Relaxed structures: amorphous SiO2/HfO2 with an oxide layer of 75% Ga and 25% B

Each slab has the added oxide between SiO2 below and HfO2 above. Learned potentials melted, quenched and relaxed it. DFT then relaxed only its middle, for up to 12 steps.

A slab (B2Ga6Hf24O108Si24), relaxed in r2SCAN:
164
Lattice="10.5 0 0 0 10.5 0 0 0 28" pbc="T T F"
O 8.869 8.301 5.017
O 10.175 5.834 5.138
O 0.759 0.532 5.275
O 0.396 3.266 5.32
O 6.502 7.397 5.264
O 6.655 10.052 5.267
O 6.299 2.237 5.404
O 8.28 4 5.419
O 0.887 8.255 5.579
Si 10.03 7.358 5.705
Si 7.415 8.677 5.662
Si 9.808 4.388 5.813
O 5.803 4.938 5.816
Si 6.811 3.659 6.01
Si 0.844 1.93 6.125
Si 6.358 0.833 6.248
Si 0.954 9.727 6.26
Si 6.037 6.415 6.46
O 2.39 1.992 6.688
O 2.43 9.941 6.928
O 4.859 0.7 6.964
O 7.738 0.859 7.147
O 4.779 7.23 7.102
O 10.222 1.77 7.325
O 9.678 7.114 7.268
O 7.6 8.695 7.304
O 10.159 9.803 7.282
Si 3.263 0.778 7.399
O 9.866 4.404 7.428
O 6.827 3.411 7.607
O 7.197 6.24 7.618
Si 9.21 0.554 7.794
Si 8.287 7.394 8.037
O 2.878 5.903 8.169
O 4.265 3.652 8.426
Si 3.914 7.117 8.445
O 3.016 8.396 8.826
Si 5.896 3.436 8.949
O 1.502 3.768 8.886
Si 10.378 4.057 8.898
O 3.264 0.989 9.022
Si 2.957 4.483 8.992
O 8.856 0.585 9.393
O 9.334 3.018 9.502
O 8.553 7.4 9.622
O 6.674 2.189 9.717
O 4.881 6.869 9.718
O 0.623 7.61 9.663
O 10.152 5.279 9.905
Si 1.883 8.505 9.956
O 1.346 10.048 10.016
Si 8.269 1.967 10.108
O 6.024 4.597 10.089
Si 9.913 6.791 10.289
Si 2.449 0.692 10.378
O 3.418 4.853 10.527
Si 4.882 5.585 10.71
O 1.795 2.02 11.033
O 2.548 8.039 11.372
O 3.254 10.494 11.613
O 8.438 2.122 11.704
O 9.925 6.831 11.9
O 5.136 6.011 12.23
Si 2.717 9.206 12.476
Si 1.734 2.431 12.604
O 7.658 5.794 12.729
O 8.468 9.799 12.824
O 1.502 3.962 12.953
Ga 9.201 2.951 13.098
O 0.265 1.731 13.166
Si 9.168 6.152 13.158
O 1.197 9.364 13.159
Ga 10.081 10.459 13.183
O 3.097 2.034 13.35
Si 6.238 6.317 13.387
O 3.82 8.966 13.634
O 9.728 4.707 13.751
O 6.441 7.85 13.787
Ga 7.957 8.739 14.23
O 1.489 6.61 14.256
O 9.304 7.29 14.337
O 8.182 2.521 14.507
B 4.03 9.966 14.54
O 5.926 5.412 14.685
Ga 0.593 8.134 14.651
Hf 1.261 4.765 14.771
O 5.233 0.068 14.862
O 9.866 9.742 14.924
O 2.913 0.119 15.059
Hf 4.013 2.091 15.081
O 5.873 2.774 15.183
B 7.222 2.875 15.333
O 2.964 3.872 15.603
O 0.228 3.506 16.231
O 7.593 8.922 16.236
O 1.073 8.617 16.42
O 7.559 3.542 16.608
Hf 5.954 5.155 16.623
O 7.776 0.864 16.666
O 0.59 5.941 16.672
O 7.795 6.12 16.684
O 4.2 6.234 16.699
O 0.693 0.763 16.78
O 4.223 9.065 16.758
Hf 9.446 10.15 16.806
O 4.094 1.213 16.947
Hf 5.942 10.226 16.875
Hf 9.409 4.868 17.075
Hf 2.452 10.136 17.067
Ga 3.142 4.786 17.359
O 4.854 3.798 17.726
Hf 0.661 2.316 18.07
Hf 0.806 7.389 18.107
Hf 7.719 7.563 18.114
O 9.516 8.636 18.111
Hf 7.806 2.127 18.218
Hf 4.25 7.62 18.197
O 2.337 3.398 18.28
Ga 3.93 2.31 18.433
O 6.083 8.788 18.358
O 9.428 3.462 18.497
O 2.441 8.653 18.508
O 9.414 0.92 18.614
O 6.069 1.063 18.58
O 2.516 6.126 18.613
O 6.029 6.234 18.564
O 2.363 0.929 18.695
O 9.473 6.183 18.663
O 0.706 2.102 20.288
O 4.21 2.097 20.287
O 7.714 2.101 20.291
O 4.212 7.348 20.296
O 0.71 7.353 20.3
O 7.717 7.35 20.295
O 0.713 4.825 20.495
O 4.209 4.821 20.485
O 7.714 4.824 20.49
O 0.714 10.072 20.488
O 4.215 10.07 20.482
O 7.718 10.073 20.485
Hf 2.464 0.687 20.767
Hf 5.966 0.688 20.771
Hf 9.465 0.692 20.773
Hf 2.462 5.939 20.783
Hf 5.962 5.938 20.776
Hf 9.464 5.942 20.784
Hf 0.711 3.35 21.878
Hf 4.21 3.35 21.873
Hf 7.712 3.352 21.877
Hf 0.714 8.606 21.883
Hf 4.215 8.604 21.877
Hf 7.716 8.604 21.878
O 2.46 2.057 22.238
O 5.961 2.057 22.244
O 9.462 2.059 22.248
O 5.967 7.308 22.248
O 2.463 4.498 22.31
O 5.958 4.499 22.3
O 9.461 4.501 22.31
O 2.464 7.311 22.254
O 9.463 7.312 22.258
O 2.467 9.753 22.301
O 5.965 9.751 22.299
O 9.465 9.755 22.305

A slab (B2Ga6Hf24O108Si24), relaxed in r2SCAN:
164
Lattice="10.5 0 0 0 10.5 0 0 0 28" pbc="T T F"
O 4.819 0.511 5.069
O 2.461 5.691 5.233
O 5.513 8.206 5.221
O 1.726 8.403 5.336
O 7.354 10.024 5.337
O 10.147 10.12 5.309
O 2.208 0.648 5.397
O 3.628 3.132 5.423
O 5.112 5.533 5.41
O 7.657 6.452 5.374
O 10.402 6.494 5.603
Si 3.611 1.467 5.746
Si 5.764 9.775 5.665
Si 3.704 4.766 5.836
Si 6.106 6.777 5.813
Si 1.202 9.896 5.816
Si 1.471 6.856 5.871
Si 8.765 9.824 6.154
Si 8.962 6.721 6.345
O 8.879 8.307 6.75
O 8.666 0.412 7.344
O 3.866 1.414 7.346
O 5.441 9.821 7.272
O 6.324 6.992 7.419
O 1.096 9.805 7.42
O 8.414 3.063 7.491
O 3.632 4.993 7.456
O 1.766 6.825 7.48
O 8.94 5.704 7.625
Si 7.987 1.631 8.14
Si 5.03 0.634 8.163
O 6.371 1.542 8.213
Si 3.048 6.274 8.301
Si 8.961 4.293 8.421
O 4.09 7.516 8.499
O 0.454 1.43 8.59
O 0.04 3.918 8.782
Si 5.658 7.183 8.849
Si 0.817 10.387 8.878
Si 0.769 2.711 9.48
O 2.372 2.865 9.53
O 4.656 0.164 9.634
O 5.813 5.718 9.55
O 10.143 9.704 9.716
O 8.364 1.674 9.757
O 2.523 5.761 9.763
O 6.361 8.265 9.784
O 2.132 10.316 9.774
O 8.363 4.204 9.959
O 4.809 3.505 10.499
Si 3.444 10.449 10.682
Si 8.822 2.842 10.799
Si 3.361 2.869 10.791
O 10.479 2.669 10.931
Si 5.43 4.959 10.907
O 8.581 8.433 11.208
Si 6.982 8.443 11.28
Si 9.792 9.494 11.303
Si 2.733 5.626 11.36
O 3.393 1.412 11.457
O 4.298 5.833 11.67
O 3.519 9.202 11.665
O 2.537 3.982 11.777
O 6.363 9.76 11.933
O 6.609 4.809 12.002
O 9.34 0.339 12.098
O 0.526 8.965 12.135
O 6.612 7.161 12.208
O 1.886 6.524 12.327
O 8.476 2.89 12.411
Ga 2.128 8.347 12.49
B 7.107 5.974 12.621
O 1.377 1.881 13.431
Hf 9.998 1.603 13.455
O 4.358 3.016 13.481
Ga 2.567 3.165 13.579
O 7.973 5.765 13.625
Ga 6.579 10.062 13.669
Ga 7.989 3.992 13.918
O 6.533 1.353 14.001
O 2.549 8.516 14.265
O 7.946 9.111 14.377
Si 5.449 2.419 14.481
O 9.59 3.426 14.751
O 1.988 4.395 14.803
O 5.081 9.734 14.761
O 6.416 3.687 14.99
Si 3.859 8.726 15.107
O 10.032 0.695 15.175
O 9.614 7.644 15.325
B 8.768 8.737 15.34
Ga 3.033 5.761 15.441
O 4.348 7.158 15.477
O 4.618 2.025 15.879
Hf 0.25 3.749 16.333
O 3.569 9.412 16.567
O 8.84 9.407 16.611
O 1.585 5.99 16.684
O 1.5 2.092 16.774
O 3.948 4.978 16.85
Hf 5.306 0.253 16.961
Hf 0.005 0.445 17.042
O 6.704 1.855 17.039
O 6.513 5.678 17.038
Hf 0.026 7.296 17.014
Hf 5.638 3.722 17.087
O 6.227 8.907 17.078
O 1.014 9.094 17.093
O 9.614 5.228 17.243
Ga 5.428 7.211 17.233
O 9.587 2.459 17.415
O 3.923 7.35 18.316
O 3.943 0.411 18.392
Hf 2.692 2.099 18.433
Hf 2.718 5.644 18.43
Hf 7.993 5.713 18.431
Hf 2.613 9.124 18.356
Hf 7.848 9.082 18.394
Hf 8.02 1.871 18.498
O 4.346 3.215 18.504
O 9.148 7.442 18.463
O 9.187 0.211 18.631
O 7.089 3.819 18.766
O 1.595 3.907 18.819
O 6.631 0.243 18.898
O 1.449 0.375 18.881
O 1.461 7.272 18.905
O 6.702 7.296 18.962
O 2.633 2.062 20.544
O 2.628 5.561 20.543
O 2.634 9.075 20.545
O 7.885 2.063 20.562
O 7.88 5.566 20.561
O 7.889 9.072 20.562
O 0.103 2.063 20.748
O 0.1 5.562 20.744
O 5.355 5.567 20.748
O 0.106 9.064 20.75
O 5.359 2.065 20.754
O 5.36 9.068 20.753
Hf 1.22 0.315 21.03
Hf 6.475 0.316 21.047
Hf 1.216 3.813 21.027
Hf 6.471 3.815 21.044
Hf 1.215 7.313 21.026
Hf 6.47 7.316 21.045
Hf 3.88 2.064 22.134
Hf 9.137 2.06 22.144
Hf 3.879 5.564 22.132
Hf 9.134 5.561 22.143
Hf 3.883 9.068 22.133
Hf 9.139 9.063 22.145
O 2.589 0.319 22.505
O 7.843 0.315 22.523
O 2.586 3.816 22.501
O 7.839 3.814 22.518
O 2.586 7.317 22.495
O 7.84 7.315 22.518
O 5.029 0.315 22.567
O 10.287 0.312 22.565
O 5.025 3.817 22.562
O 10.282 3.812 22.562
O 5.025 7.315 22.563
O 10.282 7.309 22.56

A slab (B2Ga6Hf24O108Si24), relaxed in r2SCAN:
164
Lattice="10.5 0 0 0 10.5 0 0 0 29" pbc="T T F"
O 3.032 5.545 5.481
O 1.016 7.548 5.516
O 3.666 2.724 5.558
O 10.329 9.98 5.707
O 8.821 7.913 5.783
O 4.324 0.111 5.943
O 6.169 8.656 5.906
O 1.853 0.997 6.089
O 6.963 6.157 6.146
O 3.54 8.05 6.144
O 9.912 2.078 6.203
Si 3.625 4.202 6.248
Si 2.386 6.914 6.163
Si 10.304 8.427 6.185
Si 3.38 1.358 6.41
Si 7.364 7.682 6.45
Si 0.332 0.782 6.525
Si 4.714 9.126 6.487
O 7.902 3.769 6.635
O 5.187 4.408 6.615
O 10.488 4.592 6.927
Si 6.7 4.818 6.992
Si 9.413 3.357 7.07
O 2.556 3.998 7.471
O 1.871 6.428 7.647
O 10.494 8.426 7.815
Si 1.29 4.928 7.883
O 3.558 1.579 8.017
O 7.48 7.823 8.049
O 0.295 0.471 8.129
O 4.841 9.188 8.089
O 9.469 2.91 8.631
O 6.757 5.049 8.604
Si 10.331 9.633 8.904
O 4.723 3.605 9.231
O 8.749 9.774 9.218
O 1.037 4.591 9.428
Si 3.968 2.089 9.459
Si 7.741 8.54 9.481
Si 4.871 9.502 9.718
Si 6.122 4.162 9.754
O 4.585 0.639 10.046
Si 8.829 3.422 10.045
O 7.237 3.042 10.101
O 6.408 9.163 10.135
O 2.753 2.701 10.327
O 0.575 9.549 10.345
O 9.012 4.99 10.493
O 8.474 7.532 10.524
Si 2.112 4.186 10.596
O 3.962 8.43 10.575
O 3.101 5.424 10.747
O 5.865 5.16 10.97
O 9.5 2.565 11.199
Si 8.89 6.293 11.466
Ga 3.649 6.917 11.53
Si 0.421 10.239 11.821
O 1.036 1.234 11.878
O 1.21 3.913 11.917
Si 0.282 2.617 12.167
O 10.291 6.627 12.283
O 9.362 10.264 12.304
Si 6.261 5.194 12.529
O 7.687 6.006 12.549
O 1.414 9.459 12.833
B 8.213 0.007 13.021
O 6.553 3.704 13.127
O 4.894 5.909 13.077
O 2.492 6.923 13.118
O 7.732 1.279 13.282
Si 0.851 6.712 13.539
O 7.499 9.405 13.452
O 10.182 2.718 13.659
O 5.043 8.359 13.737
O 4.453 1.162 13.784
Ga 6.037 1.9 13.782
Ga 4.005 7.006 14.349
Hf 8.331 3.401 14.485
O 0.733 5.383 14.457
Si 6.374 8.87 14.475
Si 1.232 9.444 14.467
O 0.574 7.94 14.588
O 0.216 0.095 14.895
O 8.13 5.202 15.084
Ga 4.09 0.287 15.335
Ga 0.449 1.839 15.275
O 2.684 9.471 15.303
O 2.2 2.326 15.379
O 6.704 2.542 15.444
O 5.83 9.988 15.548
O 6.991 7.815 15.582
O 9.524 2.874 15.981
O 3.77 6.705 16.123
Ga 0.493 5.534 16.213
Hf 7.705 6.22 16.771
O 4.313 1.4 16.89
O 6.286 4.827 17.11
O 1.072 6.957 17.172
Hf 2.571 2.649 17.27
Hf 5.952 2.829 17.318
O 9.474 5.361 17.333
O 7.627 0.181 17.436
Hf 6.491 9.06 17.426
O 0.705 1.738 17.456
O 1.285 4.312 17.505
O 1.023 9.599 17.545
Hf 2.499 8.38 17.593
O 4.375 9.328 17.597
O 4.13 3.886 17.827
Hf 4.502 5.891 17.799
O 8.394 8.044 17.827
Hf 9.755 3.145 18.028
O 6.059 7.087 18.009
O 7.785 2.832 18.189
O 2.891 6.602 18.829
B 9.289 8.297 18.829
Hf 0.847 0.368 19.013
O 2.664 1.532 19.033
Hf 0.748 5.886 19.013
Hf 4.323 0.297 19.053
O 5.778 1.773 19.116
Hf 7.744 0.919 19.209
O 9.685 1.594 19.391
O 9.999 7.286 19.395
O 9.494 9.549 19.421
O 6.239 9.72 19.444
O 2.653 9.466 19.504
O 10.068 4.32 19.597
O 0.977 0.211 21.18
O 4.484 0.213 21.175
O 7.987 0.207 21.184
O 0.973 5.458 21.181
O 4.482 5.458 21.177
O 7.979 5.457 21.18
O 0.977 2.934 21.369
O 4.48 2.937 21.37
O 7.978 2.93 21.369
O 0.981 8.186 21.372
O 4.485 8.188 21.36
O 7.987 8.183 21.372
Hf 2.728 4.054 21.662
Hf 6.231 4.054 21.664
Hf 9.726 4.053 21.662
Hf 2.734 9.306 21.658
Hf 6.238 9.306 21.659
Hf 9.734 9.306 21.669
Hf 0.979 1.469 22.761
Hf 4.481 1.471 22.759
Hf 7.98 1.469 22.765
Hf 0.978 6.72 22.761
Hf 4.481 6.723 22.754
Hf 7.98 6.718 22.762
O 2.736 0.181 23.126
O 6.232 0.182 23.128
O 9.735 0.181 23.141
O 2.729 5.434 23.126
O 6.231 5.432 23.133
O 9.728 5.429 23.133
O 2.729 2.622 23.189
O 6.229 2.623 23.194
O 9.728 2.621 23.19
O 2.735 7.873 23.183
O 6.229 7.873 23.184
O 9.731 7.871 23.197

A slab (B2Ga6Hf24O108Si24), relaxed in r2SCAN:
164
Lattice="10.5 0 0 0 10.5 0 0 0 29" pbc="T T F"
O 9.397 2.346 5.388
O 0.727 4.237 5.422
O 8.346 4.826 5.395
Si 9.644 3.925 5.79
O 1.41 1.772 5.858
O 10.32 10.194 5.879
O 6.551 6.678 6.002
O 3.377 3.662 6.065
Si 10.37 1.303 6.174
Si 1.814 3.294 6.268
O 2.364 9.515 6.383
Si 7.235 5.285 6.512
O 4.699 8.564 6.607
O 6.019 4.172 6.657
Si 0.819 9.331 6.834
O 4.219 6.012 6.927
Si 4.443 4.417 7.049
Si 5.361 7.169 6.994
O 0.429 7.787 7.162
O 9.6 4.135 7.377
Si 3.451 9.07 7.511
O 9.992 1.498 7.756
O 1.483 3.366 7.866
O 7.773 5.666 8.021
O 2.749 7.837 8.349
O 0.869 9.965 8.334
Si 0.24 4.218 8.495
Si 1.226 7.245 8.511
O 5.928 7.349 8.522
O 4.053 10.207 8.514
O 4.112 3.984 8.574
O 0.948 5.666 8.607
Si 10.428 0.563 9.009
Si 7.348 6.828 9.095
O 8.148 8.229 9.292
O 9.083 0.059 9.732
O 6.444 10.371 9.671
Si 4.856 0.205 9.831
O 10.374 3.677 9.944
O 0.775 7.791 9.957
O 0.834 1.265 10.137
O 4.588 1.811 10.059
Si 3.938 3.324 10.056
Si 7.827 9.622 10.119
O 7.414 6.095 10.529
O 2.419 3.242 10.673
Si 0.883 2.727 10.816
O 4.701 4.437 10.972
O 4.27 9.81 11.047
O 4.724 7.189 11.521
Si 1.038 7.572 11.505
O 7.72 9.35 11.71
O 8.6 4.334 12.112
Si 4.82 5.633 12.055
Si 7.695 5.668 12.052
O 0.796 6.099 12.092
Si 4.066 8.586 12.074
O 2.432 8.208 12.16
O 0.181 2.68 12.279
O 0.048 8.575 12.308
O 6.271 5.476 12.762
O 8.562 6.788 12.912
Ga 8.782 8.734 12.996
Si 9.424 3.316 13.1
O 3.67 5.454 13.138
Ga 10.195 6.003 13.549
O 4.527 9.077 13.532
O 1.745 0.138 13.61
O 8.415 2.271 13.751
O 3.678 1.462 14.024
Hf 1.203 8.846 14.093
O 10.032 4.303 14.241
Ga 4.926 0.167 14.343
O 6.656 0.526 14.443
B 2.443 1.014 14.368
O 9.696 9.3 14.472
Si 3.22 5.68 14.661
O 2.772 7.274 14.856
Si 7.428 1.843 14.993
O 2.022 4.672 14.961
O 0.099 6.89 15.086
O 6.32 2.976 15.43
O 1.942 1.244 15.671
O 4.47 5.437 15.684
O 7.841 8.106 15.9
O 1.191 9.008 16.106
Hf 0.441 4.81 16.223
Ga 9.703 8.387 16.22
O 4.343 0.181 16.286
O 8.36 1.494 16.265
O 8.998 5.076 16.594
Ga 2.201 7.607 16.61
Hf 5.165 3.947 16.694
Si 3.092 1.168 16.778
B 7.043 8.331 16.913
O 3.634 2.666 17.123
O 1.774 5.98 17.372
O 6.692 9.598 17.455
O 0.463 3.38 17.591
O 9.626 9.79 17.59
O 6.657 7.306 17.776
O 9.773 7.319 17.864
Ga 5.173 0.228 17.998
Hf 8.264 0.607 18.018
O 6.569 4.485 18.031
O 6.36 1.639 18.108
Hf 8.222 5.887 18.137
O 3.212 8.062 18.067
O 3.032 0.669 18.35
O 4.069 4.534 18.65
Hf 2.927 6.12 19.118
Hf 3.087 2.887 19.359
Hf 9.885 8.655 19.404
Hf 6.813 3.107 19.479
Hf 10.481 3.492 19.504
O 8.644 4.451 19.487
O 4.92 9.788 19.547
Hf 6.451 8.399 19.563
O 8.099 9.694 19.642
O 0.978 9.829 19.619
O 8.498 1.935 19.662
O 1.688 4.565 19.725
Hf 2.783 9.225 19.656
O 1.314 2.029 19.991
O 4.882 2.269 20.014
O 4.766 7.093 20.001
O 8.219 7.162 19.974
O 1.528 7.344 20.007
O 3.098 3.167 21.597
O 6.598 3.169 21.598
O 10.092 3.171 21.6
O 3.098 8.419 21.61
O 6.599 8.421 21.611
O 10.091 8.422 21.612
O 3.1 0.64 21.795
O 6.601 0.641 21.798
O 10.099 0.643 21.798
O 3.1 5.894 21.801
O 6.602 5.894 21.803
O 10.101 5.896 21.805
Hf 1.35 1.756 22.081
Hf 4.851 1.755 22.081
Hf 8.349 1.759 22.083
Hf 1.35 7.008 22.095
Hf 4.852 7.007 22.094
Hf 8.35 7.012 22.098
Hf 3.1 4.418 23.184
Hf 6.601 4.418 23.186
Hf 10.1 4.42 23.187
Hf 3.1 9.674 23.19
Hf 6.6 9.673 23.192
Hf 10.099 9.675 23.193
O 1.351 0.321 23.612
O 4.849 0.321 23.613
O 8.35 0.323 23.615
O 1.349 3.126 23.552
O 4.85 3.125 23.553
O 8.348 3.126 23.558
O 1.354 5.566 23.618
O 4.85 5.565 23.616
O 8.352 5.567 23.619
O 1.347 8.379 23.565
O 4.849 8.378 23.566
O 8.347 8.38 23.573

A slab (B2Ga6Hf24O108Si24), relaxed in r2SCAN:
164
Lattice="10.5 0 0 0 10.5 0 0 0 29" pbc="T T F"
O 9.19 0.723 5.376
O 6.332 1.3 5.355
O 3.861 0.31 5.519
O 1.359 10.039 5.602
O 3.289 8.157 5.782
O 3.444 5.372 5.935
Si 7.74 1.018 6.13
Si 10.483 0.13 6.247
Si 4.929 1.329 6.209
Si 2.856 9.693 6.165
O 4.402 2.863 6.289
Si 3.821 6.833 6.561
O 5.456 6.79 6.579
O 7.414 4.981 6.848
O 1.947 3.514 6.934
Si 3.469 4.04 6.885
O 8.003 7.577 6.944
O 7.447 10.14 6.911
O 0.426 1.409 7.117
O 7.867 2.301 7.116
O 9.841 3.925 7.082
O 9.927 9.384 7.12
Si 6.879 6.454 7.273
Si 0.567 2.962 7.509
Si 8.284 3.799 7.544
Si 8.409 9.022 7.549
O 5.157 0.792 7.743
O 3.045 9.826 7.795
O 3.082 6.84 8.04
O 3.98 4.497 8.39
O 5.314 8.679 8.563
Si 4.472 10.071 8.568
O 6.716 6.516 8.892
O 0.556 2.949 9.127
O 8.104 3.951 9.136
O 8.279 9.181 9.142
Si 3.369 5.742 9.222
Si 5.715 7.468 9.737
O 10.238 0.568 10.02
O 4.418 0.295 10.066
O 2.256 4.959 10.126
O 4.388 6.579 10.155
O 6.323 2.223 10.263
Si 9.342 9.722 10.279
Si 10.416 2.167 10.406
Si 7.558 3.292 10.512
O 10.324 8.47 10.596
O 3.683 2.794 10.816
Si 4.897 1.672 10.858
O 8.957 2.568 11.008
O 6.479 7.65 11.141
Si 2.37 3.68 11.171
O 1.104 2.656 11.439
O 6.981 4.392 11.517
O 9.11 6.236 11.605
O 8.485 10.016 11.634
Si 10.214 7.365 11.786
Ga 7.291 6.146 11.883
O 1.25 6.869 12.008
O 5.138 1.426 12.456
O 2.462 4.513 12.592
Si 2.1 6.016 13.074
O 9.73 8.187 13.147
Si 8.68 9.435 13.112
O 6.611 6.143 13.701
O 7.224 8.997 13.678
O 3.335 6.778 13.767
O 5.047 4.25 13.942
O 9.343 0.007 14.119
Hf 5.401 2.304 14.179
O 9.578 3.639 14.265
B 5.618 5.402 14.282
O 1.021 5.8 14.318
O 4.596 9.295 14.508
Si 6.173 9.549 14.765
Ga 0.718 4.037 14.884
O 6.578 0.589 15.098
O 7.164 3.096 15.13
O 1.902 2.858 15.276
O 4.155 1.646 15.444
Si 8.517 4.013 15.391
Hf 3.968 7.652 15.423
Si 10.042 10.183 15.549
O 1.121 10.465 15.471
O 8.513 5.655 15.604
O 5.328 5.997 15.603
Ga 7.082 6.734 15.879
Hf 0.306 6.806 16
O 6.334 8.454 16.028
O 9.69 8.6 16.053
O 2.068 7.747 16.156
Hf 2.375 1.279 16.264
Ga 7.734 1.585 16.269
O 9.222 0.596 16.605
O 0.394 4.873 16.622
O 8.859 3.277 16.833
O 4.155 7.945 17.577
O 3.34 0.018 17.682
O 6.763 1.799 17.817
O 7.63 7.126 17.765
O 1.018 1.881 17.857
O 0.337 7.167 17.985
O 0.582 9.69 18.111
O 7.534 9.716 18.089
Hf 10.356 3.561 18.177
Hf 5.942 8.468 18.32
Hf 2.273 8.578 18.303
Hf 9.303 8.726 18.301
O 3.795 2.856 18.375
Ga 5.67 3.161 18.523
O 6.522 4.68 18.697
O 1.775 4.274 18.934
B 2.61 3.24 19.073
O 9.585 5.038 19.345
Hf 0.54 0.683 19.512
Hf 7.457 0.719 19.479
Hf 3.93 0.759 19.485
Hf 7.673 5.986 19.527
O 5.581 10.074 19.526
O 9.455 2.208 19.675
Ga 0.498 6.282 19.695
O 9.263 10.187 19.76
O 2.053 7.357 19.877
O 6.133 7.356 19.911
O 2.345 10.055 19.897
O 5.769 2.079 20.033
O 2.32 2.201 20
O 9.258 7.482 19.963
O 0.555 0.951 21.623
O 4.051 0.952 21.625
O 7.554 0.951 21.625
O 0.555 6.202 21.628
O 4.052 6.201 21.629
O 7.551 6.203 21.628
O 0.552 3.473 21.816
O 4.053 3.473 21.821
O 7.553 3.473 21.819
O 0.552 8.723 21.819
O 4.056 8.726 21.818
O 7.552 8.723 21.822
Hf 2.302 2.355 22.109
Hf 5.802 2.356 22.109
Hf 9.303 2.355 22.109
Hf 2.304 7.606 22.112
Hf 5.801 7.604 22.115
Hf 9.303 7.605 22.113
Hf 0.553 4.939 23.207
Hf 4.052 4.939 23.21
Hf 7.553 4.939 23.208
Hf 0.553 10.19 23.205
Hf 4.054 10.19 23.206
Hf 7.553 10.189 23.207
O 2.301 0.979 23.581
O 5.804 0.973 23.576
O 9.303 0.975 23.578
O 2.3 3.788 23.636
O 5.804 3.784 23.638
O 9.303 3.786 23.636
O 2.303 6.23 23.584
O 5.8 6.224 23.584
O 9.303 6.226 23.582
O 2.304 9.039 23.635
O 5.802 9.033 23.643
O 9.304 9.036 23.639

A slab (B2Ga6Hf24O108Si24), relaxed in r2SCAN:
164
Lattice="10.5 0 0 0 10.5 0 0 0 29" pbc="T T F"
O 3.067 4.83 5.425
O 5.625 4.54 5.545
O 4.667 7.1 5.493
O 2.52 8.545 5.62
O 5.421 1.825 5.805
O 1.335 2.779 5.834
Si 4.436 5.567 5.939
O 4.965 9.688 5.937
O 0.708 10.421 5.877
O 0.04 7.7 5.954
O 9.241 5.176 6.065
Si 4.02 8.399 6.229
O 3.071 0.876 6.326
O 7.597 3.036 6.304
Si 1.106 8.886 6.337
Si 1.522 1.25 6.44
Si 5.995 3.208 6.409
Si 2.011 4.146 6.467
Si 4.64 0.647 6.571
Si 10.241 6.297 6.732
O 1.077 5.396 6.92
Si 8.636 4.002 7.034
O 4.352 5.691 7.559
O 9.753 3.099 7.775
O 2.792 3.655 7.82
O 5.402 3.393 7.934
O 3.855 8.33 7.859
O 1.115 1.322 7.985
O 1.316 8.785 7.964
O 5.012 0.699 8.155
O 7.817 4.798 8.191
O 9.558 6.74 8.152
Si 4.153 4.334 8.418
Si 10.461 2.067 8.793
Si 2.661 8.774 8.881
Si 8.626 5.834 9.12
O 2.882 10.341 9.352
Si 4.388 0.41 9.646
O 9.815 0.917 9.825
O 0.616 3.1 9.853
O 7.426 6.63 9.853
O 4.202 4.382 10.014
O 2.864 7.798 10.103
O 9.619 5.36 10.304
O 4.631 1.777 10.511
O 4.913 9.652 10.571
Si 4.108 3.194 11.127
O 5.119 7.122 11.085
Si 4.089 8.328 11.097
Si 6.725 6.936 11.274
O 0.811 9.614 11.314
Si 10.207 0.347 11.356
Si 1.027 3.014 11.394
O 2.601 2.943 11.502
O 0.891 6.965 11.639
Si 10.356 5.718 11.697
O 7.352 8.22 11.908
O 0.442 1.655 12.089
O 0.595 4.36 12.165
O 6.736 5.592 12.238
Si 1.458 8.399 12.186
O 9.053 10.408 12.346
O 3.093 8.571 12.365
O 4.793 3.813 12.486
O 9.249 6.014 12.818
Si 5.54 5.121 13.185
Ga 7.959 9.241 13.24
O 4.667 6.388 13.706
O 0.998 8.469 13.742
O 3.223 1.861 13.823
O 7.565 1.853 14.02
O 6.673 10.115 14.181
Si 9.055 6.451 14.347
B 6.665 0.911 14.492
O 8.586 7.967 14.465
Ga 1.627 1.722 14.594
O 5.88 4.327 14.592
O 0.204 2.962 14.752
Ga 9.049 2.122 14.97
Hf 4.206 3.024 15.024
O 2.851 4.711 14.98
O 0.156 6.376 15.002
Si 0.908 7.856 15.206
O 1.245 0.123 15.289
O 8.308 5.399 15.28
Ga 3.762 6.3 15.258
O 5.656 1.373 15.403
B 0.062 10.235 15.804
O 9.477 0.564 15.926
O 2.305 7.398 15.946
Ga 7.009 4.327 16.116
Hf 1.057 4.492 16.069
O 2.535 2.553 16.24
O 0.036 8.858 16.178
O 8.174 2.874 16.522
O 5.333 3.406 16.859
O 4.481 6.407 16.961
Hf 5.786 1.573 17.505
O 0.348 3.131 17.493
O 10.414 5.772 17.508
O 2.209 4.962 17.604
O 7.503 0.408 17.74
O 7.271 5.425 17.698
O 3.917 0.816 17.961
O 0.4 0.695 18.053
Hf 2.054 1.891 18.116
Hf 9.128 1.853 18.063
Hf 8.855 6.826 18.08
Hf 2.698 6.864 18.149
Ga 5.701 6.731 18.328
O 7.05 7.999 18.282
O 1.936 8.713 18.623
O 6.759 2.581 18.946
O 4.31 7.907 18.968
O 9.387 8.534 19.022
Hf 0.614 4.522 19.234
Hf 7.52 9.699 19.312
O 9.25 3.368 19.385
Hf 0.423 9.754 19.419
Hf 3.801 9.792 19.391
Hf 7.382 4.323 19.494
O 1.945 3.12 19.574
O 5.678 0.017 19.722
O 9.1 0.504 19.825
O 5.844 5.692 19.84
O 9.008 5.876 19.784
O 1.886 6.096 19.827
O 2.161 0.443 19.88
O 0.388 4.573 21.501
O 3.885 4.571 21.503
O 7.385 4.572 21.501
O 0.386 9.823 21.499
O 3.885 9.822 21.5
O 7.386 9.823 21.498
O 3.887 1.849 21.695
O 7.386 1.849 21.694
O 0.388 1.85 21.694
O 0.387 7.1 21.695
O 3.886 7.098 21.698
O 7.387 7.099 21.694
Hf 2.136 0.737 21.984
Hf 5.636 0.736 21.983
Hf 9.137 0.737 21.983
Hf 2.136 5.986 21.986
Hf 5.636 5.985 21.986
Hf 9.137 5.986 21.985
Hf 0.387 3.321 23.084
Hf 3.887 3.321 23.085
Hf 7.387 3.321 23.084
Hf 0.387 8.573 23.084
Hf 3.888 8.572 23.085
Hf 7.387 8.572 23.082
O 2.138 2.174 23.509
O 5.637 2.176 23.509
O 9.136 2.174 23.508
O 2.134 4.616 23.461
O 5.636 4.617 23.46
O 9.136 4.615 23.457
O 2.137 7.425 23.51
O 5.638 7.427 23.508
O 9.137 7.425 23.509
O 2.134 9.867 23.458
O 5.637 9.867 23.457
O 9.135 9.866 23.455
